Relaxed structures: Fdd2 Ba3P4(110) on I-42d CdSnAs2(100)

1 cell of Ba3P4(110) on 1 of CdSnAs2(100), with [001] along [010]; the film is strained by +2.1% and −1.0% in the plane and −0.1% along its normal. The learned potential PET-MAD placed the film on the substrate, for up to three pairs of terminations. DFT then relaxed up to 6 Å on each side of the interface, with the rest of the substrate held and the rest of the film rigid, and the same atoms of each slab alone.

The interface (32 As, 24 Ba, 16 Cd, 32 P and 16 Sn atoms), relaxed in r2SCAN+rVV10:
120
Lattice="6.1211 0 0 0 11.989 0 0 0 60.48" pbc="T T F"
As 5.055 0.548 6.637
As 0.711 10.831 6.76
Sn 2.974 11.752 8.222
Sn 5.608 8.914 8.263
Cd 5.687 2.386 8.406
Cd 3.647 6.797 8.621
As 4.612 4.514 9.635
As 1.381 7.628 9.648
As 1.674 1.538 9.684
As 4.464 10.509 9.984
Cd 0.074 0.067 11.243
Sn 0.055 5.991 11.217
Sn 3.084 3.046 11.251
Cd 2.955 8.915 11.343
As 4.563 1.499 12.788
As 1.53 4.496 12.76
As 4.618 7.493 12.788
As 1.53 10.49 12.815
Sn 3.061 0 14.318
Cd 0 2.997 14.318
Cd 3.061 5.995 14.318
Sn 0 8.992 14.318
As 1.558 1.499 15.848
As 1.503 7.493 15.848
As 4.591 10.49 15.821
As 4.591 4.496 15.876
Cd 0 0 17.379
Sn 3.061 2.997 17.379
Sn 0 5.995 17.379
Cd 3.061 8.992 17.379
As 4.563 1.499 18.909
As 1.53 4.496 18.881
As 4.618 7.493 18.909
As 1.53 10.49 18.936
Sn 3.061 0 20.439
Cd 0 2.997 20.439
Cd 3.061 5.995 20.439
Sn 0 8.992 20.439
As 4.591 10.49 21.942
As 1.558 1.499 21.969
As 4.591 4.496 21.997
As 1.503 7.493 21.969
Cd 0 0 23.5
Sn 3.061 2.997 23.5
Sn 0 5.995 23.5
Cd 3.061 8.992 23.5
As 4.563 1.499 25.03
As 1.53 4.496 25.002
As 4.618 7.493 25.03
As 1.53 10.49 25.057
Sn 3.008 0.072 26.544
Cd 0.009 2.996 26.565
Cd 2.956 6.099 26.572
Sn 0.02 8.957 26.562
As 4.411 4.397 27.949
As 4.56 10.502 28.015
As 1.632 1.597 28.16
As 1.476 7.549 28.231
Cd 0.513 11.471 29.226
Sn 5.816 5.944 29.435
Sn 3.474 2.734 29.828
Cd 3.292 9.026 29.751
As 1.313 4.181 30.827
As 4.593 7.262 31.269
P 1.625 10.726 31.371
Ba 6.105 1.419 32.109
Ba 1.546 7.435 32.081
P 0.195 10.248 33.052
P 1.649 3.963 33.206
P 3.065 2.36 33.271
Ba 4.687 4.986 33.844
Ba 3.272 10.819 33.943
P 1.694 5.744 34.812
P 0.232 11.609 34.899
P 3.058 7.469 34.969
Ba 0.088 8.477 35.875
Ba 1.582 2.484 36.089
P 1.613 11.27 36.618
P 4.634 3.324 37.116
Ba 4.703 0.065 37.761
Ba 3.172 6.148 37.882
P 3.265 2.973 38.826
P 0.035 7.124 38.858
P 4.794 8.902 38.89
Ba 0.166 3.673 39.752
Ba 1.694 9.661 39.752
P 0.035 0.21 40.641
P 4.789 10.427 40.62
P 3.264 4.362 40.685
Ba 3.174 1.191 41.622
Ba 4.703 7.272 41.74
P 4.633 4.017 42.392
P 1.574 8.1 42.858
Ba 1.643 4.841 43.503
Ba 0.111 10.924 43.624
P 1.733 1.689 44.633
P 0.205 7.749 44.568
P 3.095 11.901 44.601
Ba 4.754 2.448 45.494
Ba 3.227 8.449 45.494
P 1.729 3.214 46.362
P 3.096 4.986 46.384
P 0.203 9.138 46.427
Ba 0.114 5.967 47.364
Ba 1.643 0.059 47.482
P 1.572 8.793 48.135
P 4.634 0.887 48.601
Ba 3.178 3.664 49.344
Ba 4.713 9.649 49.256
P 3.236 0.54 50.298
P 4.773 6.441 50.423
P 0.108 4.718 50.478
Ba 1.686 7.409 50.977
Ba 0.132 1.192 51.316
P 3.137 1.95 52.14
P 4.801 7.905 52.226
P 6.108 9.721 52.165
Ba 4.599 4.66 53.108
Ba 3.242 10.817 53.104
P 4.458 1.617 53.839

The strained slab of Fdd2 Ba3P4(110) alone (24 Ba and 32 P atoms), relaxed in r2SCAN+rVV10:
56
Lattice="6.1211 0 0 0 11.989 0 0 0 35.84" pbc="T T F"
P 1.457 10.459 6.728
Ba 0.188 1.244 7.407
Ba 1.514 7.453 7.425
P 3.039 2.34 8.35
P 1.746 4.172 8.304
P 0.071 10.183 8.386
Ba 3.187 10.894 9.256
Ba 4.739 4.66 9.529
P 1.702 5.626 10.104
P 3.163 7.339 10.059
P 0.183 11.517 10.268
Ba 0.123 8.418 11.188
Ba 1.635 2.411 11.252
P 1.592 11.239 12.007
P 4.614 3.249 12.402
Ba 4.682 11.979 13.047
Ba 3.151 6.073 13.168
P 3.245 2.899 14.112
P 0.014 7.05 14.145
P 4.773 8.827 14.176
Ba 0.146 3.599 15.038
Ba 1.673 9.586 15.038
P 0.015 0.135 15.927
P 4.769 10.352 15.906
P 3.243 4.288 15.971
Ba 3.154 1.117 16.908
Ba 4.683 7.198 17.026
P 4.612 3.942 17.678
P 1.553 8.025 18.144
Ba 1.622 4.766 18.789
Ba 0.091 10.849 18.911
P 1.713 1.614 19.919
P 0.184 7.675 19.854
P 3.075 11.826 19.887
Ba 4.734 2.373 20.78
Ba 3.206 8.374 20.78
P 1.708 3.139 21.648
P 3.075 4.911 21.67
P 0.183 9.064 21.713
Ba 0.093 5.893 22.65
Ba 1.622 11.974 22.768
P 1.552 8.719 23.421
P 4.614 0.812 23.887
Ba 4.693 9.575 24.542
Ba 3.157 3.589 24.63
P 3.215 0.466 25.584
P 4.753 6.367 25.709
P 0.087 4.643 25.765
Ba 1.665 7.334 26.263
Ba 0.111 1.118 26.602
P 3.116 1.875 27.426
P 4.78 7.831 27.512
P 6.088 9.646 27.451
Ba 4.578 4.585 28.394
Ba 3.222 10.743 28.39
P 4.438 1.543 29.125
